Relaxed structures from a DFT study of the gas-phase reaction Hf(N(CH3)2)3Cp + SiH3OH → Hf(N(CH3)2)3(OSiH3) + CpH; second reactant: a molecular model of a lone silanol, in its smallest model, surface modeled: silica

They can include metastable forms and fragments. Learned potentials proposed many of the starting structures.

A free molecule (6 C, 21 H, 1 Hf, 3 N, 1 O and 1 Si atoms, singlet), relaxed in ωB97X-D3(BJ):
33
pbc="F F F"
Hf 0.077 -0.126 -0.116
C 2.058 -0.68 1.973
H 2.457 0.044 2.71
H 2.348 -1.696 2.305
H 2.588 -0.491 1.019
N 0.623 -0.545 1.797
C -0.132 -0.797 3.003
H 0.134 -0.085 3.81
H 0.044 -1.818 3.396
H -1.21 -0.691 2.806
C -2.951 0.831 -0.496
H -3.683 0.911 0.332
H -2.472 1.815 -0.616
H -3.523 0.614 -1.42
N -1.952 -0.18 -0.23
C -2.505 -1.514 -0.075
H -3.045 -1.854 -0.98
H -3.205 -1.578 0.781
H -1.699 -2.25 0.115
C 1.354 2.789 0.209
H 2.35 3.042 -0.206
H 1.494 2.454 1.249
H 0.762 3.725 0.235
N 0.694 1.76 -0.562
C 0.486 2.121 -1.953
H 1.437 2.331 -2.48
H -0.01 1.296 -2.5
H -0.164 3.012 -2.059
O 0.881 -1.435 -1.373
Si 1.532 -2.492 -2.414
H 1.491 -1.958 -3.805
H 2.954 -2.77 -2.066
H 0.788 -3.783 -2.391

The reactants' complex (11 C, 27 H, 1 Hf, 3 N, 1 O and 1 Si atoms, singlet), relaxed in ωB97X-D3(BJ):
44
pbc="F F F"
Hf -0.048 0.114 0.421
C 1.792 -1.52 2.127
H 2.111 -1.205 3.142
H 0.787 -1.964 2.212
H 2.474 -2.332 1.806
N 1.797 -0.413 1.187
C 3.133 0.115 1.028
H 3.167 0.886 0.246
H 3.845 -0.682 0.732
H 3.526 0.558 1.967
C 0.623 0.229 -2.439
H 1.583 0.156 -1.898
H 0.268 -0.791 -2.645
H 0.827 0.74 -3.395
N -0.364 0.976 -1.641
C -1.666 0.889 -2.296
H -1.992 -0.161 -2.381
H -2.419 1.447 -1.724
H -1.626 1.323 -3.312
C -1.727 -2.473 -0.476
H -1.792 -3.42 0.099
H -1.879 -2.74 -1.542
H -2.576 -1.844 -0.179
N -0.458 -1.806 -0.268
C 0.614 -2.684 -0.71
H 0.503 -2.966 -1.777
H 0.626 -3.629 -0.131
H 1.594 -2.203 -0.59
C -0.94 1.698 2.197
H -0.309 2.534 2.496
C -0.912 0.395 2.753
H -0.259 0.057 3.556
C -1.869 -0.394 2.064
H -2.082 -1.446 2.249
C -2.489 0.427 1.088
H -3.272 0.124 0.393
C -1.914 1.718 1.169
H -2.165 2.574 0.545
O 1.072 2.006 -0.083
H 1.621 2.572 0.466
Si 0.257 2.839 -1.406
H 0.937 4.135 -0.953
H 0.754 2.855 -2.82
H -1.154 3.309 -1.278
